Relaxed structures from a DFT study of an O vacancy near the interface of orthorhombic Hf0.5Zr0.5O2(100) on amorphous SiO2

They can include metastable forms and reference structures, such as a clean host or a free molecule. Learned potentials proposed many of the starting structures, and made any amorphous part.

A reaction's end (H2Hf25O173Si37Zr25, charge +2), relaxed in r2SCAN:
262
Lattice="11.3069 0 0 0.0483 11.343 0 0 0 25.8547" pbc="T T T"
O 11.175 10.277 0.036
O 6.724 1.06 0.162
O 2.857 6.006 0.151
O 4.939 7.652 0.208
O 7.257 8.836 0.242
O 9.299 1.874 0.289
O 0.328 6.77 0.301
O 4.862 4.099 0.406
O 2.438 10.914 0.37
Zr 2.424 1.839 0.937
Zr 9.109 4.109 0.927
Hf 1.08 4.963 0.917
Hf 3.546 9.277 1.008
Zr 11.284 8.599 1.166
Zr 4.636 5.838 1.263
Zr 6.827 10.683 1.261
Hf 10.463 0.605 1.432
Hf 5.912 2.766 1.351
Hf 8.224 7.392 1.375
O 8.796 10.734 1.743
O 4.25 1.587 1.782
O 10.913 3.682 1.827
O 6.588 6.187 1.845
O 1.853 8.444 1.868
O 7.691 3.314 2.427
O 2.03 3.408 2.443
O 5.309 10.093 2.399
O 0.933 1.087 2.476
O 9.904 7.921 2.54
O 8.896 5.601 2.571
O 4.161 7.918 2.631
O 6.491 1.016 2.749
O 3.224 5.586 2.661
O 11.037 10.228 2.692
O 0.705 6.123 2.928
O 5.293 4.006 3.015
O 7.479 8.678 2.953
O 9.791 1.611 3.122
O 3.002 10.73 3.063
Zr 4.591 0.511 3.607
Zr 0.267 2.846 3.604
Zr 7.057 5.108 3.623
Zr 2.42 7.332 3.585
Zr 9.265 9.694 3.7
Hf 5.638 8.601 3.93
Hf 7.953 1.809 4.008
Hf 3.428 4.074 4.002
Hf 10.305 6.299 3.985
Hf 1.247 10.887 3.985
O 3.489 1.982 4.48
O 10.334 4.234 4.517
O 5.82 6.536 4.457
O 1.238 8.79 4.496
O 8.099 11.097 4.535
O 9.577 8.087 5.036
O 5.065 10.343 5.035
O 0.505 1.289 5.076
O 7.305 3.552 5.062
O 2.755 5.816 5.121
O 1.678 3.557 5.239
O 8.465 5.827 5.2
O 3.936 8.095 5.239
O 6.187 1.293 5.344
O 10.711 10.382 5.303
O 4.691 4.254 5.715
O 0.174 6.513 5.718
O 6.964 8.817 5.659
O 2.452 11.084 5.749
O 9.168 2.004 5.783
Zr 4.588 6.354 6.234
Zr 2.306 1.804 6.288
Zr 9.121 4.078 6.266
Zr 0.088 8.622 6.253
Zr 6.87 10.883 6.267
Hf 8.127 7.428 6.541
Hf 10.376 0.63 6.632
Hf 5.868 2.885 6.636
Hf 1.374 5.138 6.636
Hf 3.648 9.685 6.589
O 6.435 6.24 7.096
O 1.942 8.535 7.115
O 4.15 1.74 7.194
O 10.957 3.984 7.185
O 8.689 10.835 7.203
O 9.888 7.959 7.617
O 0.83 1.139 7.692
O 7.63 3.44 7.725
O 3.169 5.655 7.698
O 5.401 10.246 7.663
O 8.779 5.687 7.813
O 4.304 7.987 7.84
O 2.005 3.4 7.945
O 11.046 10.221 7.896
O 6.553 1.153 7.995
O 0.773 6.282 8.344
O 7.522 8.573 8.304
O 5.262 3.964 8.421
O 3.049 10.816 8.402
O 9.771 1.771 8.466
Zr 2.546 7.444 8.839
Zr 4.757 0.628 8.926
Zr 6.942 5.25 8.885
Zr 9.227 9.711 8.877
Zr 0.177 2.897 8.957
Hf 10.207 6.389 9.108
Hf 1.211 10.873 9.212
Hf 7.912 1.999 9.325
Hf 3.448 4.097 9.296
Hf 5.708 8.724 9.259
O 5.692 6.632 9.674
O 1.274 8.8 9.651
O 10.287 4.357 9.811
O 8.348 -0.001 10.023
O 3.563 1.99 9.964
O 9.647 8.112 10.18
O 0.558 1.247 10.298
O 2.745 5.854 10.26
O 5.156 10.472 10.273
O 7.307 3.746 10.422
O 8.403 6.02 10.391
O 3.904 8.226 10.548
O 10.763 10.324 10.504
O 6.208 1.478 10.644
O 1.64 3.562 10.62
O 7.082 9.019 10.873
O 11.315 6.499 11.003
O 4.664 4.317 11.056
O 9.146 2.27 11.194
O 2.324 10.912 11.154
Zr 4.488 6.433 11.448
Zr 0.196 8.513 11.356
Hf 9.793 0.442 11.54
Zr 2.308 1.63 11.46
Zr 9.036 4.369 11.502
Zr 6.679 10.999 11.704
Hf 1.306 5.261 11.83
Hf 8.255 7.653 11.798
Hf 5.939 3.108 12.127
O 6.425 6.476 12.144
O 1.844 8.257 12.32
Hf 3.389 9.525 12.304
O 10.896 3.981 12.468
H 0.358 1.635 12.645
O 8.417 11.092 12.617
O 3.03 5.861 12.842
O 9.884 8.646 12.751
O 3.487 1.114 13.002
O 8.856 5.958 13.008
O 5.138 10.468 13.113
O 6.097 1.332 13.164
O 7.496 3.947 13.203
O 4.639 7.823 13.18
O 1.934 3.328 13.268
Si 0.336 2.939 13.404
O 10.84 10.927 13.4
O 7.309 8.419 13.472
O 4.583 3.514 13.607
Si 6.143 7.348 13.559
O 0.795 5.858 13.74
Si 4.795 0.589 13.825
H 0.204 11.297 14.001
Si 10.237 9.486 14.093
O 2.656 9.953 14.141
Si 7.871 5.276 14.151
Si 2.26 6.166 14.316
Si 3.213 3.571 14.419
O 6.553 6.156 14.614
O 0.27 8.87 14.717
O 11.034 2.561 14.786
Si 1.845 8.997 15.149
O 2.881 4.948 15.186
O 2.478 7.508 15.152
O 9.108 9.633 15.211
O 4.759 0.717 15.443
O 2.873 2.4 15.484
O 8.726 5.024 15.486
O 0.348 0.279 15.958
Si 11.044 1.759 16.201
Si 4.097 1.874 16.412
O 9.542 7.372 16.458
O 9.494 1.585 16.578
O 5.046 3.196 16.57
Si 9.185 8.94 16.697
O 1.759 9.558 16.679
Si 9.422 5.786 16.757
O 10.816 5.019 17.057
Si 0.538 10.496 17.173
O 0.551 2.651 17.256
O 7.497 3.087 17.331
O 10.444 9.693 17.406
O 7.773 9.117 17.489
Si 6.042 3.597 17.79
O 3.654 1.42 17.901
Si 8.69 2.166 17.863
Si 11.098 3.808 18.116
O 8.636 5.59 18.132
O 6.105 5.169 18.195
O 0.787 0.028 18.495
O 8.09 0.913 18.665
O 9.754 3.078 18.689
Si 7.064 8.897 18.964
O 5.573 2.73 19.067
Si 7.351 5.807 19.061
O 5.449 9.028 19.199
O 0.699 4.295 19.326
Si 4.255 1.845 19.374
O 7.335 7.373 19.387
O 1.256 6.88 19.666
Si 8.439 0.063 19.994
O 0.567 9.37 20.011
O 7.763 9.969 19.95
Si 0.309 10.947 19.979
O 4.706 0.518 20.149
O 10.061 11.223 20.109
O 3.298 2.661 20.409
Si 1.167 5.418 20.363
O 3.066 8.7 20.408
O 7.5 5.018 20.454
Si 1.528 8.217 20.548
Si 4.667 8.763 20.619
O 2.638 5.107 20.923
O 0.999 0.426 21.133
O 7.985 0.931 21.249
O 5.089 4.369 21.206
O 5.176 7.409 21.35
Si 3.577 3.917 21.434
O 0.176 5.497 21.645
Si 4.686 0.136 21.73
Si 6.589 4.601 21.724
O 5.04 9.905 21.71
O 1.027 7.936 22.069
O 7.191 3.242 22.328
O 3.264 0.414 22.385
Si 7.233 1.645 22.448
Si 1.693 0.647 22.56
O 5.756 1.008 22.567
Si 0.432 6.607 22.805
O 6.508 5.761 22.853
Si 5.464 7.001 22.891
O 3.382 3.68 23.033
O 1.397 2.129 23.147
O 4.089 6.658 23.658
O 10.382 6.753 23.663
O 6.17 8.213 23.731
O 1.217 10.92 23.672
O 8.1 1.361 23.793
O 1.598 6.203 23.837
Si 2.511 2.849 24.119
Si 2.811 6.929 24.642
O 3.311 1.733 24.963
O 2.645 8.463 25.142
Si 5.88 8.676 25.229
Si 7.925 1.888 25.281
Si 10.178 6.435 25.25
Si 1.13 11.102 25.256
O 1.868 3.58 25.477
O 10.676 4.783 25.509
O 7.431 3.393 25.638
O 5.204 10.1 25.619
O 0.59 1.227 25.793
O 8.632 5.891 25.807
O 9.675 7.984 25.839

A reaction's end (H2Hf25O173Si37Zr25, charge +2), relaxed in r2SCAN:
262
Lattice="11.3069 0 0 0.0483 11.343 0 0 0 25.8547" pbc="T T T"
O 11.171 10.279 0.023
O 6.72 1.068 0.134
O 2.845 6.014 0.134
O 4.926 7.666 0.214
O 7.249 8.843 0.245
O 9.296 1.874 0.268
O 0.321 6.773 0.285
O 4.865 4.113 0.379
O 2.432 10.924 0.358
Zr 2.417 1.841 0.925
Zr 9.103 4.109 0.908
Hf 1.075 4.967 0.9
Hf 3.542 9.298 1.019
Zr 4.628 5.844 1.249
Zr 11.28 8.601 1.154
Zr 6.824 10.698 1.244
Hf 5.909 2.773 1.322
Hf 10.459 0.607 1.414
Hf 8.22 7.396 1.37
O 8.791 10.735 1.728
O 4.248 1.595 1.763
O 10.907 3.689 1.809
O 6.578 6.197 1.835
O 1.847 8.45 1.861
O 7.682 3.322 2.4
O 2.025 3.415 2.426
O 5.315 10.096 2.388
O 0.928 1.092 2.453
O 9.902 7.927 2.531
O 3.213 5.593 2.641
O 8.886 5.608 2.567
O 4.151 7.93 2.641
O 6.488 1.026 2.722
O 11.032 10.233 2.679
O 0.697 6.132 2.918
O 5.286 4.018 2.991
O 7.479 8.67 2.957
O 3.003 10.734 3.029
O 9.784 1.621 3.096
Zr 4.595 0.518 3.588
Zr 0.26 2.855 3.586
Zr 7.049 5.117 3.61
Zr 2.409 7.335 3.58
Zr 9.257 9.699 3.688
Hf 5.638 8.602 3.928
Hf 7.95 1.817 3.983
Hf 3.426 4.084 3.983
Hf 10.298 6.306 3.979
Hf 1.249 10.889 3.963
O 3.488 1.992 4.453
O 10.328 4.244 4.502
O 5.82 6.539 4.456
O 1.242 8.799 4.492
O 8.091 11.108 4.512
O 0.502 1.29 5.037
O 7.301 3.558 5.039
O 9.571 8.096 5.031
O 5.061 10.347 5.017
O 2.754 5.822 5.102
O 1.67 3.569 5.217
O 8.458 5.838 5.21
O 6.17 1.303 5.311
O 3.942 8.096 5.255
O 10.713 10.384 5.283
O 4.689 4.262 5.704
O 0.176 6.529 5.709
O 6.958 8.824 5.661
O 2.464 11.092 5.723
O 9.165 2.017 5.753
Zr 4.584 6.353 6.234
Zr 0.073 8.633 6.247
Zr 2.31 1.813 6.255
Zr 9.111 4.087 6.255
Zr 6.854 10.898 6.258
Hf 8.12 7.445 6.548
Hf 10.366 0.632 6.594
Hf 5.877 2.884 6.616
Hf 1.375 5.149 6.62
Hf 3.652 9.694 6.583
O 6.427 6.259 7.118
O 1.931 8.556 7.116
O 4.134 1.778 7.194
O 10.947 4.008 7.171
O 8.682 10.838 7.159
O 0.828 1.144 7.627
O 9.879 7.973 7.612
O 5.394 10.255 7.648
O 7.63 3.458 7.706
O 3.16 5.667 7.671
O 8.781 5.696 7.839
O 2.001 3.407 7.906
O 4.288 8.003 7.87
O 11.025 10.245 7.894
O 6.529 1.183 7.954
O 0.769 6.3 8.348
O 7.504 8.583 8.324
O 9.766 1.787 8.414
O 5.283 3.967 8.419
O 3.047 10.827 8.391
Zr 2.524 7.46 8.824
Zr 4.739 0.647 8.939
Zr 0.179 2.886 8.897
Zr 6.944 5.261 8.894
Zr 9.183 9.781 8.897
Hf 10.194 6.456 9.109
Hf 1.21 10.885 9.171
Hf 7.92 1.968 9.298
Hf 3.481 4.01 9.266
Hf 5.701 8.731 9.278
O 1.254 8.82 9.648
O 5.67 6.631 9.722
O 10.446 4.427 9.882
O 8.262 11.327 9.913
O 3.53 1.964 9.99
O 0.572 1.248 10.189
O 2.755 5.808 10.204
O 9.614 8.166 10.187
O 5.171 10.483 10.251
O 7.343 3.752 10.409
O 8.434 6.015 10.405
O 1.65 3.504 10.54
O 10.722 10.411 10.52
O 6.21 1.505 10.612
O 3.866 8.209 10.625
O 7.048 8.991 10.921
O 11.315 6.592 11.017
O 9.216 2.296 11.123
O 4.647 4.311 11.063
O 2.274 10.905 11.191
Zr 0.155 8.621 11.353
Zr 9.09 4.359 11.5
Hf 1.257 5.184 11.52
Zr 4.452 6.397 11.474
Zr 2.188 1.601 11.574
Hf 10.072 0.595 11.679
Zr 6.766 11.014 11.66
Hf 8.23 7.635 11.822
Hf 6.003 3.079 12.067
O 6.402 6.395 12.158
Hf 3.345 9.536 12.342
O 1.74 8.369 12.389
H 0.363 1.47 12.525
O 10.98 4.131 12.54
O 8.523 11.17 12.51
O 2.61 5.952 12.82
O 9.852 8.613 12.778
O 3.478 1.064 13.03
O 8.873 5.933 13.019
O 6.117 1.288 13.113
O 5.151 10.417 13.09
O 7.579 3.879 13.195
O 1.977 3.383 13.321
O 4.583 7.636 13.27
O 4.677 3.455 13.536
O 7.266 8.327 13.511
O 10.84 10.873 13.477
Si 6.124 7.228 13.596
Si 4.824 0.54 13.797
Si 0.458 3.831 13.922
Si 10.197 9.448 14.123
H 0.191 11.266 14.083
Si 7.917 5.207 14.159
O 2.68 9.873 14.233
Si 3.341 3.538 14.374
O 0.759 5.316 14.52
Si 2.252 6.045 14.451
O 6.581 6.039 14.637
O 11.116 2.648 14.739
O 0.212 8.82 14.777
O 3.26 4.982 15.105
O 2.32 7.423 15.222
Si 1.787 8.957 15.205
O 9.041 9.598 15.209
O 4.799 0.697 15.419
O 2.95 2.432 15.485
O 8.812 4.997 15.485
O 0.362 0.319 15.935
Si 11.097 1.826 16.143
Si 4.157 1.848 16.405
O 9.543 1.669 16.518
O 9.527 7.369 16.502
O 5.135 3.143 16.58
Si 9.14 8.938 16.706
O 1.689 9.56 16.72
Si 9.434 5.78 16.791
O 10.834 5.041 17.131
O 0.611 2.696 17.219
Si 0.48 10.541 17.168
O 7.555 3.072 17.403
O 10.379 9.746 17.39
O 7.728 9.108 17.492
Si 6.085 3.555 17.829
O 3.679 1.403 17.888
Si 8.77 2.145 17.861
Si 11.15 3.799 18.14
O 8.621 5.559 18.143
O 6.105 5.126 18.239
O 0.671 0.101 18.485
O 8.239 0.835 18.617
O 9.831 3.034 18.716
Si 7.044 8.885 18.973
O 5.605 2.67 19.09
Si 7.35 5.791 19.085
O 5.431 9.008 19.211
O 0.764 4.264 19.347
Si 4.261 1.818 19.375
O 7.332 7.362 19.386
O 1.276 6.864 19.656
O 0.638 9.379 19.905
Si 8.464 0.032 20.001
O 7.741 9.961 19.954
Si 0.307 10.942 19.98
O 4.67 0.479 20.15
O 10.062 11.125 20.256
O 3.314 2.661 20.399
Si 1.2 5.41 20.372
O 7.524 5.027 20.49
Si 1.528 8.212 20.524
O 3.076 8.667 20.453
Si 4.674 8.744 20.643
O 2.671 5.117 20.936
O 1.044 0.41 21.11
O 7.955 0.972 21.183
O 5.115 4.353 21.205
Si 3.6 3.912 21.431
O 5.205 7.393 21.361
O 0.192 5.495 21.641
Si 4.687 0.118 21.736
Si 6.603 4.597 21.748
O 5.053 9.889 21.728
O 0.95 7.969 22.025
O 3.275 0.397 22.412
Si 7.237 1.642 22.429
O 7.206 3.242 22.353
Si 1.703 0.64 22.553
O 5.761 1.006 22.55
Si 0.411 6.63 22.785
O 6.506 5.747 22.886
Si 5.472 6.995 22.909
O 3.397 3.674 23.028
O 1.407 2.127 23.128
O 10.362 6.753 23.648
O 4.087 6.671 23.663
O 6.179 8.208 23.742
O 1.204 10.919 23.658
O 8.109 1.335 23.769
O 1.593 6.258 23.809
Si 2.515 2.848 24.107
Si 2.804 6.954 24.637
O 3.312 1.735 24.956
O 2.641 8.484 25.143
Si 10.169 6.439 25.237
Si 5.873 8.683 25.233
Si 1.124 11.104 25.242
Si 7.928 1.886 25.251
O 1.863 3.585 25.459
O 10.67 4.788 25.49
O 7.435 3.393 25.603
O 5.2 10.111 25.611
O 0.583 1.231 25.773
O 8.625 5.894 25.8
O 9.667 7.987 25.829

A reaction's end (H2Hf25O173Si37Zr25, charge +2), relaxed in HSE06:
262
Lattice="11.3069 0 0 0.0483 11.343 0 0 0 25.8547" pbc="T T T"
O 9.685 7.968 0.005
O 2.87 5.994 0.147
O 11.197 10.25 0.061
O 6.742 1.052 0.186
O 4.956 7.644 0.224
O 9.31 1.874 0.293
O 0.34 6.766 0.307
O 7.268 8.84 0.253
O 4.894 4.118 0.415
O 2.45 10.912 0.379
Zr 2.417 1.821 0.946
Zr 9.116 4.105 0.94
Hf 1.089 4.959 0.934
Hf 3.554 9.268 1.016
Zr 11.287 8.576 1.188
Zr 4.641 5.835 1.273
Zr 6.829 10.675 1.278
Hf 10.461 0.589 1.438
Hf 5.917 2.767 1.361
Hf 8.223 7.384 1.385
O 4.239 1.608 1.798
O 8.789 10.739 1.762
O 10.909 3.706 1.854
O 6.582 6.194 1.87
O 1.854 8.455 1.882
O 7.689 3.318 2.435
O 5.309 10.095 2.407
O 0.923 1.084 2.479
O 2.018 3.395 2.452
O 9.896 7.92 2.55
O 8.885 5.599 2.583
O 4.154 7.915 2.642
O 3.213 5.582 2.651
O 11.026 10.218 2.704
O 6.481 1.015 2.756
O 0.708 6.151 2.933
O 5.296 4.025 3.016
O 7.481 8.693 2.952
O 9.796 1.621 3.119
O 3.005 10.753 3.069
Zr 4.585 0.509 3.606
Zr 0.259 2.837 3.607
Zr 7.054 5.106 3.629
Zr 2.418 7.325 3.586
Zr 9.259 9.686 3.705
Hf 5.639 8.598 3.936
Hf 7.954 1.804 4.012
Hf 3.427 4.069 4
Hf 10.302 6.294 3.993
Hf 1.245 10.88 3.99
O 3.511 1.986 4.496
O 10.352 4.238 4.533
O 5.837 6.54 4.472
O 1.257 8.79 4.508
O 8.118 11.1 4.545
O 9.582 8.085 5.037
O 5.07 10.346 5.032
O 0.512 1.285 5.072
O 7.313 3.552 5.06
O 2.761 5.814 5.113
O 1.685 3.547 5.238
O 8.472 5.819 5.205
O 3.95 8.086 5.247
O 10.721 10.371 5.306
O 6.207 1.288 5.351
O 4.7 4.268 5.708
O 0.184 6.526 5.714
O 6.977 8.83 5.652
O 2.461 11.095 5.744
O 9.182 2.017 5.777
Zr 4.59 6.346 6.232
Zr 0.09 8.615 6.25
Zr 2.308 1.798 6.281
Zr 9.122 4.074 6.264
Zr 6.873 10.878 6.262
Hf 8.125 7.426 6.541
Hf 10.374 0.626 6.629
Hf 5.867 2.884 6.633
Hf 1.371 5.135 6.631
Hf 3.646 9.682 6.586
O 6.428 6.256 7.104
O 1.934 8.55 7.121
O 4.142 1.76 7.198
O 10.949 4.003 7.195
O 8.684 10.847 7.206
O 9.888 7.962 7.611
O 5.399 10.251 7.648
O 0.829 1.146 7.681
O 7.63 3.444 7.718
O 3.164 5.662 7.686
O 8.768 5.69 7.811
O 4.289 7.992 7.844
O 1.995 3.405 7.94
O 11.039 10.226 7.894
O 6.538 1.162 7.991
O 0.777 6.294 8.333
O 7.529 8.591 8.295
O 5.269 3.983 8.409
O 3.052 10.833 8.389
O 9.778 1.783 8.456
Zr 2.537 7.442 8.829
Zr 4.749 0.627 8.909
Zr 0.177 2.893 8.946
Zr 6.941 5.248 8.877
Zr 9.23 9.709 8.863
Hf 10.207 6.381 9.101
Hf 5.71 8.724 9.25
Hf 1.214 10.871 9.207
Hf 7.912 1.993 9.314
Hf 3.45 4.094 9.287
O 5.708 6.637 9.671
O 1.283 8.803 9.65
O 10.302 4.354 9.814
O 3.578 1.991 9.965
O 8.406 11.337 10.006
O 2.755 5.854 10.243
O 9.643 8.113 10.168
O 5.17 10.48 10.243
O 0.574 1.252 10.283
O 7.319 3.746 10.407
O 8.414 6.009 10.383
O 3.906 8.221 10.544
O 10.768 10.324 10.502
O 6.221 1.478 10.634
O 1.654 3.558 10.61
O 7.073 9.024 10.87
O 4.675 4.329 11.039
O 11.325 6.505 10.982
O 2.337 10.923 11.142
O 9.147 2.267 11.18
Zr 0.183 8.51 11.335
Zr 2.311 1.628 11.443
Zr 4.492 6.434 11.429
Hf 9.774 0.434 11.533
Zr 9.04 4.36 11.488
Zr 6.659 11.003 11.686
Hf 1.307 5.257 11.814
Hf 8.246 7.65 11.784
Hf 5.941 3.11 12.109
O 6.421 6.471 12.131
O 1.814 8.275 12.313
Hf 3.372 9.513 12.301
O 10.896 3.975 12.457
H 0.368 1.634 12.638
O 8.386 11.098 12.593
O 9.883 8.651 12.735
O 3.025 5.877 12.816
O 3.467 1.125 12.996
O 8.853 5.949 12.986
O 6.077 1.332 13.14
O 5.119 10.481 13.084
O 7.503 3.944 13.184
O 4.641 7.815 13.161
O 1.934 3.335 13.259
Si 0.341 2.941 13.397
O 10.799 10.939 13.415
Si 6.141 7.338 13.544
O 7.307 8.402 13.462
O 4.581 3.516 13.583
O 0.802 5.848 13.721
Si 4.777 0.597 13.806
H 0.121 11.328 14.045
Si 7.87 5.274 14.131
Si 10.223 9.483 14.085
O 2.657 9.944 14.14
Si 2.261 6.171 14.293
Si 3.219 3.579 14.401
O 6.549 6.145 14.594
O 0.259 8.88 14.708
O 11.037 2.555 14.774
O 2.458 7.508 15.14
Si 1.832 8.999 15.142
O 2.898 4.96 15.159
O 9.094 9.614 15.202
O 4.749 0.721 15.423
O 2.882 2.419 15.475
O 8.721 5.037 15.471
O 0.329 0.289 15.963
Si 11.034 1.773 16.198
Si 4.098 1.877 16.399
O 9.528 7.371 16.47
O 9.486 1.607 16.576
O 5.057 3.186 16.562
Si 9.172 8.938 16.693
O 1.74 9.566 16.669
Si 9.406 5.787 16.754
O 10.799 5.026 17.062
O 0.541 2.667 17.249
Si 0.52 10.501 17.17
O 7.49 3.076 17.355
O 10.429 9.695 17.394
O 7.763 9.122 17.486
Si 6.034 3.59 17.792
O 3.65 1.423 17.886
Si 8.694 2.166 17.874
Si 11.09 3.817 18.117
O 8.612 5.58 18.121
O 6.09 5.16 18.193
O 0.76 0.029 18.495
O 8.124 0.909 18.684
O 9.754 3.083 18.694
Si 7.057 8.897 18.959
O 5.552 2.729 19.065
Si 7.333 5.804 19.053
O 5.444 9.025 19.206
O 0.688 4.299 19.327
Si 4.237 1.843 19.364
O 7.324 7.37 19.366
O 1.262 6.868 19.672
O 7.756 9.964 19.945
Si 8.449 0.048 20.009
O 0.594 9.36 19.984
Si 0.311 10.93 19.983
O 4.676 0.516 20.141
O 10.063 11.179 20.142
O 3.287 2.658 20.403
Si 1.167 5.411 20.369
O 3.072 8.671 20.425
O 7.475 5.025 20.45
Si 1.531 8.204 20.548
Si 4.669 8.76 20.628
O 2.635 5.092 20.922
O 1 0.396 21.146
O 5.081 4.344 21.241
O 7.999 0.911 21.266
Si 3.564 3.901 21.441
O 5.194 7.42 21.367
Si 4.675 0.141 21.722
Si 6.585 4.595 21.727
O 0.183 5.495 21.656
O 5.031 9.913 21.707
O 0.999 7.941 22.059
O 7.209 3.238 22.312
O 3.261 0.418 22.394
Si 7.236 1.642 22.447
O 5.754 1.017 22.542
Si 1.688 0.626 22.574
Si 0.431 6.612 22.809
O 6.512 5.756 22.855
Si 5.478 7.001 22.903
O 3.342 3.659 23.034
O 1.376 2.099 23.169
O 4.104 6.661 23.669
O 10.388 6.739 23.68
O 6.183 8.207 23.748
O 1.226 10.896 23.689
O 8.082 1.363 23.804
O 1.611 6.231 23.832
Si 2.489 2.83 24.132
Si 2.827 6.928 24.649
O 3.298 1.729 24.98
O 2.671 8.456 25.158
Si 5.893 8.67 25.245
Si 7.932 1.884 25.295
Si 10.188 6.426 25.267
Si 1.139 11.082 25.271
O 1.857 3.561 25.496
O 10.68 4.782 25.534
O 5.219 10.091 25.64
O 7.443 3.385 25.658
O 0.591 1.202 25.805
O 8.644 5.881 25.828
